Relaxed surfaces of PZn4AlCd11Te15 (Cm)

Miller indices refer to the conventional cell with roughly a = 12.6 Å, b = 17.8 Å, c = 10.9 Å, beta = 125.3°. A slab's termination, or an adsorbate's site, needn't be the most stable one. Unless it was free, the lattice is the bulk crystal's, which may come from another functional.

A (110) slab (2 Al, 22 Cd, 2 P, 30 Te and 8 Zn atoms), relaxed in r2SCAN with the first 32 atoms held:
64
Lattice="11.0169 0 0 3.7102 10.4225 0 0 0 30.319" pbc="T T F"
Cd 10.885 0.154 11.458
Te 6.469 2.516 11.563
Zn 3.729 2.557 11.635
Te 2.741 0.111 11.701
Cd 7.447 5.206 11.718
Te 10.246 5.329 11.665
Zn 11.131 7.846 11.721
Te 13.763 7.863 11.739
Te 2.871 3.829 13.837
Te 10.232 9.061 13.902
Cd 7.447 1.305 13.97
Cd 11.04 3.914 13.985
Cd 3.771 6.496 13.976
Cd 7.392 9.123 13.958
Te 10.246 1.198 14.05
Te 6.564 6.43 14.103
Cd 3.771 2.616 16.216
Te 6.564 2.759 16.223
Te 9.95 5.221 16.249
Cd 11.12 7.769 16.271
Zn 3.824 10.41 16.258
Te 6.456 10.417 16.282
Te 2.969 7.826 16.38
Zn 7.221 5.362 16.493
Te 10.232 1.27 18.401
P 6.361 6.461 18.396
Cd 7.392 1.286 18.482
Cd 11.12 3.966 18.466
Al 4.023 6.508 18.477
Cd 7.289 8.818 18.492
Te 2.969 4.033 18.57
Te 10.162 9.049 18.575
Te 10.094 5.088 6.968
Te 2.908 7.979 6.993
Te 6.175 10.391 7.014
Te 6.704 2.444 7.253
Cd 11.324 7.442 7.732
Cd 3.96 2.151 7.8
Zn 7.704 4.809 7.86
Zn 3.685 10.292 7.958
Cd 10.876 3.687 9.336
Cd 3.633 6.596 9.333
Cd 7.304 9.247 9.315
Al 7.617 1.27 9.443
P 9.952 1.313 9.43
Te 6.495 6.506 9.392
Te 2.737 3.898 9.564
Te 10.207 9.245 9.585
Te 2.859 7.761 20.542
Cd 7.218 5.47 20.594
Te 2.915 0.151 20.669
Te 6.442 2.692 20.74
Te 10.125 5.343 20.707
Zn 11.132 7.801 20.718
Cd 0.095 0.06 20.841
Zn 3.8 2.67 20.829
Cd 7.698 0.921 22.442
Cd 11.348 3.564 22.433
Cd 7.832 8.8 22.422
Cd 4.067 6.113 22.451
Te 3.006 3.665 23.126
Te 10.526 8.811 23.069
Te 6.676 6.429 23.226
Te 10.305 1.159 23.297

A (110) slab (2 Al, 22 Cd, 2 P, 30 Te and 8 Zn atoms), relaxed in r2SCAN with the first 32 atoms held:
64
Lattice="11.0169 0 0 3.7102 10.4225 0 0 0 30.3334" pbc="T T F"
P 6.361 6.461 11.748
Cd 7.392 1.286 11.834
Te 10.232 1.27 11.753
Cd 11.12 3.966 11.819
Al 4.023 6.508 11.829
Cd 7.289 8.818 11.844
Te 2.969 4.033 11.922
Te 10.162 9.049 11.928
Cd 7.289 5.366 13.837
Te 2.873 7.727 13.941
Te 2.939 0.118 14.044
Zn 11.15 7.769 14.013
Zn 3.824 2.635 14.1
Te 6.456 2.652 14.117
Te 10.162 5.323 14.079
Cd 3.851 10.417 14.097
Te 10.292 9.04 16.216
Te 2.925 3.85 16.281
Cd 11.102 3.912 16.336
Cd 3.851 6.516 16.349
Cd 7.481 1.285 16.355
Te 6.65 6.409 16.429
Cd 7.443 9.126 16.364
Te 10.275 1.219 16.482
Te 2.643 0.01 18.627
Cd 3.813 2.558 18.649
Zn 7.535 5.199 18.637
Cd 11.191 7.827 18.595
Te 2.968 7.97 18.601
Te 10.166 5.206 18.66
Te 6.679 2.614 18.759
Zn 10.931 0.151 18.871
Te 2.794 3.831 7.015
Te 10.33 8.988 7.059
Te 10.366 0.965 7.236
Te 6.707 6.246 7.279
Cd 7.688 0.962 7.897
Cd 11.214 3.509 7.915
Cd 4.03 6.136 7.858
Cd 7.7 8.749 7.873
Cd 3.706 2.702 9.429
Cd 11.073 7.841 9.523
Zn 0.098 0.015 9.56
Te 6.519 2.787 9.607
Te 9.923 5.256 9.627
Te 2.743 0.041 9.652
Zn 7.169 5.434 9.769
Te 2.946 7.851 9.778
P 10.073 1.305 20.728
Te 6.589 6.531 20.739
Al 7.737 1.277 20.866
Te 10.324 9.246 20.906
Cd 10.988 3.676 20.992
Te 2.858 3.885 20.952
Cd 3.742 6.599 20.99
Cd 7.417 9.255 20.981
Zn 4.09 2.168 22.449
Cd 3.89 10.284 22.437
Cd 7.845 4.835 22.522
Zn 11.482 7.505 22.526
Te 6.669 2.336 23.051
Te 2.861 0.083 23.342
Te 10.439 5.267 23.318
Te 2.877 7.836 23.363

A (010) slab (2 Al, 22 Cd, 2 P, 30 Te and 8 Zn atoms), relaxed in r2SCAN with the first 32 atoms held:
64
Lattice="11.0169 0 0 -3.5965 10.4225 0 0 0 30.3344" pbc="T T F"
Cd -0.132 3.761 11.568
Te 2.741 3.949 11.726
Te 6.564 9.189 11.695
Cd 3.7 1.313 11.771
Te 6.565 1.436 11.765
Cd 7.447 6.511 11.827
Cd 3.771 9.112 11.815
Te -0.771 6.527 11.96
Zn 7.421 2.623 14.064
Te 10.053 2.647 14.058
Te 6.522 5.119 14.103
Cd 3.682 5.198 14.077
Zn 0.114 7.834 14.112
Te 2.746 7.858 14.118
Te -0.785 10.331 14.073
Cd 7.392 10.409 14.099
Te 6.536 1.316 16.216
Cd 3.737 1.3 16.349
Cd 0.061 3.901 16.361
Cd 7.41 6.525 16.406
Te -0.741 6.648 16.412
Te 6.452 9.16 16.45
Te 2.854 3.978 16.481
Cd 3.579 8.972 16.608
Te -0.839 2.447 18.601
Cd 7.329 2.617 18.601
Te 6.24 5.231 18.601
Zn 3.511 5.513 18.601
P 2.651 7.711 18.601
Al 0.313 7.804 18.601
Te -0.837 10.243 18.601
Zn 7.439 10.326 18.601
Te -0.772 6.489 7.053
Te 2.788 4.114 7.221
Te 6.711 9.39 7.204
Te 6.641 1.543 7.357
Cd 7.665 6.896 7.886
Cd 3.93 1.743 7.98
Cd 0.081 4.016 8.017
Cd 4.088 9.448 7.951
Zn 10.818 0.256 9.484
Zn 3.652 5.072 9.492
Cd -0.031 7.727 9.463
P 9.963 2.457 9.603
Al 7.625 2.605 9.561
Te 6.424 5.036 9.589
Te 2.834 7.636 9.591
Te -1.058 10.398 9.57
Te 2.823 3.928 20.685
Te -0.771 6.607 20.725
Cd 3.506 8.867 20.714
Te 6.406 9.126 20.716
Te 6.5 1.271 20.929
Cd 0.022 3.832 20.947
Cd 7.353 6.474 20.897
Cd 3.68 1.235 20.983
Zn 7.64 2.96 22.532
Zn 0.346 8.195 22.502
Cd 0.207 0.364 22.571
Cd 4.008 5.569 22.582
Te 6.662 5.219 23.326
Te 2.776 7.942 23.311
Te -0.934 2.764 23.363
Te -0.758 10.375 23.35

A (001) slab (2 Al, 22 Cd, 2 P, 30 Te and 8 Zn atoms), relaxed in r2SCAN with the first 32 atoms held:
64
Lattice="11.0632 0 0 -3.6653 10.4384 0 0 0 30.352" pbc="T T F"
Te 6.482 1.289 11.795
Te -0.931 6.543 11.795
Cd 7.297 6.849 11.827
Cd 4.045 9.154 11.827
P 6.576 9.279 11.803
Cd 3.669 1.303 11.903
Cd 0.014 3.893 11.903
Te 2.827 3.99 12.013
Zn 7.323 10.332 13.779
Te 2.598 -0.001 14.134
Te -0.861 2.451 14.134
Cd 7.388 2.638 14.1
Te 6.374 5.273 14.059
Cd 0.042 7.844 14.1
Te 2.863 7.76 14.059
Zn 3.738 5.274 14.187
Te 6.54 9.228 16.165
Cd 3.671 1.284 16.406
Cd -0.004 3.889 16.406
Cd 7.33 6.545 16.368
Cd 3.747 9.084 16.368
Te 6.493 1.332 16.46
Te 2.858 4.033 16.467
Te -0.895 6.568 16.46
Cd 0.008 0.011 18.569
Zn 7.336 2.588 18.64
Te 6.306 5.111 18.631
Te 2.733 7.643 18.631
Zn 0.011 7.779 18.64
Te 10.005 2.631 18.677
Te -0.832 10.311 18.677
Al 3.621 5.109 18.819
Te 2.824 3.985 7.063
Te 6.56 1.546 7.255
Te -0.715 6.701 7.255
Te 6.62 9.341 7.477
Cd 3.875 1.602 7.932
Cd 0.227 4.187 7.932
Cd 7.712 6.824 8.011
Cd 3.883 9.538 8.011
Cd 3.642 5.138 9.513
Zn 7.302 2.508 9.596
Zn -0.053 7.721 9.596
Te 10.045 2.406 9.676
Te 6.482 5.056 9.699
Te 2.623 7.791 9.699
Te -1.058 10.275 9.676
Al 7.304 10.306 9.838
P 2.845 4.015 20.698
Te 6.454 1.279 20.754
Te -0.931 6.513 20.754
Cd 3.615 1.595 20.93
Cd 0.307 3.939 20.93
Te 6.501 9.173 20.923
Cd 7.302 6.453 21.049
Cd 3.669 9.028 21.049
Zn 3.818 5.388 22.29
Zn 0.305 0.431 22.505
Cd 7.726 3.008 22.552
Cd 0.279 8.286 22.552
Te 2.759 0.239 23.282
Te -0.688 2.682 23.282
Te 6.241 5.228 23.321
Te 2.865 7.62 23.321

A (11-1) slab (2 Al, 22 Cd, 2 P, 30 Te and 8 Zn atoms), relaxed in r2SCAN with the first 32 atoms held:
64
Lattice="11.0256 0 0 -3.7159 10.4205 0 0 0 30.391" pbc="T T F"
P 2.708 0.093 11.614
Zn 0.35 0.045 11.698
Cd -0.118 8.143 11.734
Te 10.139 2.442 11.785
Cd 7.32 2.576 11.818
Zn 3.653 5.159 11.815
Te 6.306 5.211 11.804
Te 2.705 7.655 11.797
Cd 3.598 1.175 13.726
Te 6.504 9.222 13.852
Cd -0.003 3.935 14.009
Te 2.816 3.907 13.974
Cd 3.677 9.134 14.006
Te -0.877 6.618 14.061
Cd 7.344 6.557 14.079
Te 6.421 1.366 14.18
Te -0.877 10.345 16.211
Zn 7.369 2.599 16.35
Te 10.022 2.583 16.299
Cd 3.668 5.214 16.318
Zn -0.097 7.825 16.274
Te 2.587 7.816 16.29
Cd -3.681 10.361 16.273
Te 6.526 5.188 16.463
Cd 3.713 1.313 18.508
Te 6.532 1.357 18.514
Te -1.07 6.544 18.494
Cd 0.01 3.89 18.588
Cd 3.668 9.094 18.557
Te 2.829 3.986 18.687
Al 7.275 6.398 18.747
Te 6.526 8.982 18.651
Te 9.882 2.679 7.026
Te 6.469 5.127 7.004
Te 2.646 7.866 7.02
Te 2.957 0.134 7.353
Cd 0.195 0.402 7.833
Cd 3.844 5.478 7.784
Zn 7.426 2.892 7.861
Zn 0.243 8.174 7.916
Cd -0.138 3.798 9.429
Cd 7.254 6.429 9.394
Te 6.246 1.25 9.534
Te -0.933 6.522 9.494
Cd 3.575 8.97 9.459
Al 3.549 1.171 9.72
Te 2.743 3.744 9.679
Te 6.401 9.12 9.681
P 6.403 5.273 20.576
Te 10.152 2.425 20.818
Zn 4.051 5.266 20.814
Te 2.792 7.671 20.808
Te -1.013 10.375 20.777
Cd 7.301 2.9 20.887
Zn -3.671 10.331 20.949
Cd -0.051 7.709 21.006
Cd 7.493 6.717 22.306
Cd 4.005 1.728 22.471
Cd 0.441 4.264 22.464
Cd 3.992 9.563 22.47
Te 3.126 4.256 23.092
Te 6.639 9.227 23.19
Te 6.619 1.533 23.283
Te -0.946 6.488 23.347
